Relaxed surfaces of MgV2O6 (Pbcn)

Miller indices refer to the conventional cell with roughly a = 13.5 Å, b = 5.6 Å, c = 4.8 Å. A slab's termination, or an adsorbate's site, needn't be the most stable one. Unless it was free, the lattice is the bulk crystal's, which may come from another functional.

A (010) slab with OH added as an adsorbate (HMg16O97V32, net moment 1 μB), relaxed in HSE06+D4 with the first 72 atoms held:
146
Lattice="9.6001 0 0 0 13.548 0 0 0 24.5978" pbc="T T F"
O 0.682 1.928 5.329
O 5.482 1.928 5.329
O 1.718 11.62 5.329
O 6.518 11.62 5.329
O 2.956 3.408 6.148
O 7.756 3.408 6.148
O 4.515 5.625 6.125
O 9.315 5.625 6.125
O 2.685 7.923 6.125
O 7.485 7.923 6.125
O 4.244 10.14 6.148
O 9.044 10.14 6.148
V 1.515 2.421 6.585
V 6.315 2.421 6.585
V 0.885 11.127 6.585
V 5.685 11.127 6.585
Mg 1.2 6.774 6.862
Mg 6 6.774 6.862
V 3.776 4.604 7.164
V 8.576 4.604 7.164
V 3.424 8.944 7.164
V 8.224 8.944 7.164
Mg 3.6 0 7.473
Mg 8.4 0 7.473
O 2.013 1.042 7.481
O 6.813 1.042 7.481
O 0.387 12.506 7.481
O 5.187 12.506 7.481
O 0.475 3.459 7.573
O 5.275 3.459 7.573
O 1.925 10.089 7.573
O 6.726 10.089 7.573
O 2.303 5.42 7.729
O 7.103 5.42 7.729
O 0.097 8.128 7.729
O 4.897 8.128 7.729
O 4.663 5.488 8.785
O 9.463 5.488 8.785
O 2.537 8.06 8.785
O 7.337 8.06 8.785
O 4.362 1.165 8.951
O 9.162 1.165 8.951
O 2.878 3.408 9.04
O 7.678 3.408 9.04
O 4.322 10.141 9.04
O 9.122 10.141 9.04
O 2.838 12.383 8.951
O 7.638 12.383 8.951
Mg 1.2 0 9.174
Mg 6 0 9.174
V 1.269 4.56 9.309
V 6.069 4.56 9.309
V 1.131 8.988 9.309
V 5.931 8.988 9.309
V 3.618 2.201 10.042
V 8.418 2.201 10.042
Mg 3.6 6.774 10.001
Mg 8.4 6.774 10.001
V 3.582 11.347 10.042
V 8.382 11.347 10.042
O 0.496 3.35 10.31
O 5.296 3.35 10.31
O 1.904 10.198 10.31
O 6.704 10.198 10.31
O 1.946 5.633 10.386
O 6.747 5.633 10.386
O 0.454 7.915 10.386
O 5.254 7.915 10.386
O 2.18 1.321 10.472
O 6.98 1.321 10.472
O 0.22 12.227 10.472
O 5.02 12.227 10.472
O 9.397 1.318 11.596
O 4.585 1.353 11.637
O 2.624 12.231 11.625
O 7.425 12.182 11.595
O 4.336 5.621 11.723
O 9.164 5.629 11.702
O 2.842 7.926 11.716
O 7.645 7.922 11.71
O 2.909 3.355 11.773
O 7.718 3.355 11.761
O 4.288 10.19 11.768
O 9.088 10.169 11.768
V 1.225 2.163 12.034
V 1.211 11.371 12.019
V 6.011 2.229 12.057
Mg 1.193 6.797 12.127
Mg 5.995 6.782 12.102
V 5.97 11.323 12.055
V 8.508 4.538 12.737
V 8.292 9.027 12.748
V 3.655 4.544 12.762
V 3.507 9.012 12.76
Mg 8.345 13.499 12.805
Mg 3.715 0.051 13.038
O 0.505 3.406 13.004
O 5.284 3.429 13.037
O 1.905 10.142 13.008
O 1.984 1.169 13.115
O 6.753 1.205 13.122
O 6.726 10.119 13.051
O 5.278 12.341 13.087
O 0.417 12.361 13.093
O 2.279 5.472 13.317
O 7.104 5.479 13.268
O 0.071 8.052 13.333
O 4.893 8.068 13.288
O 9.203 1.112 14.347
O 9.537 5.375 14.337
O 4.73 5.452 14.35
O 2.436 8.133 14.34
O 7.725 3.469 14.44
O 7.225 8.112 14.355
O 2.896 3.432 14.503
O 4.28 10.073 14.48
O 9.047 10.104 14.488
O 2.82 12.53 14.531
O 7.537 12.546 14.606
Mg 1.149 13.477 14.604
O 4.555 1.045 14.732
V 1.366 4.53 14.9
V 6.202 4.67 14.854
V 5.772 8.914 14.888
V 0.978 8.953 14.876
Mg 6.405 0.524 15.042
Mg 8.449 6.805 15.085
Mg 3.536 6.759 15.156
V 8.683 2.352 15.338
V 3.246 11.141 15.425
V 7.986 11.133 15.437
V 3.989 2.464 15.51
O 1.767 10.208 15.823
O 0.495 3.305 15.879
O 5.435 3.448 15.867
O 2.078 5.539 15.934
O 6.963 5.644 15.885
O 5.026 7.924 15.921
O 0.277 7.964 15.941
O 6.578 10.158 15.868
O 7.593 1.627 16.31
O 0.697 13.242 16.586
O 3.966 11.583 16.745
O 3.244 2.062 16.827
O 8.773 11.579 16.758
H 1.009 12.571 17.21
